Relaxed structures: LiAgFeTe2

Hydrostatic pressure was applied to LiAgFeTe2. The atoms and the lattice relaxed at each pressure.

LiAgFeTe2 (C2/m), at 1.5 GPa, spin-polarized, not the ground state, relaxed in PBEsol (VASP):
{"group": "C2/m", "cell": {"a": 7.569, "b": 7.491, "c": 5.296, "beta": 126.28}, "sites": [["Ag", "2b", 0, 0.5, 0], ["Fe", "2d", 0, 0.5, 0.5], ["Li", "2c", 0, 0, 0.5], ["Te", "4f", 0.25, 0.25, 0.5]]}

LiAgFeTe2 (C2/m), at 3 GPa, spin-polarized, not the ground state, relaxed in PBEsol (VASP):
{"group": "C2/m", "cell": {"a": 7.467, "b": 7.495, "c": 5.267, "beta": 127.38}, "sites": [["Ag", "2b", 0, 0.5, 0], ["Fe", "2d", 0, 0.5, 0.5], ["Li", "2c", 0, 0, 0.5], ["Te", "4f", 0.25, 0.25, 0.5]]}

LiAgFeTe2 (C2/m), at 6 GPa, spin-polarized, not the ground state, relaxed in PBEsol (VASP) (doubtful):
{"group": "C2/m", "cell": {"a": 7.194, "b": 7.58, "c": 5.227, "beta": 129.65}, "sites": [["Ag", "2b", 0, 0.5, 0], ["Fe", "2d", 0, 0.5, 0.5], ["Li", "2c", 0, 0, 0.5], ["Te", "4f", 0.25, 0.25, 0.5]]}
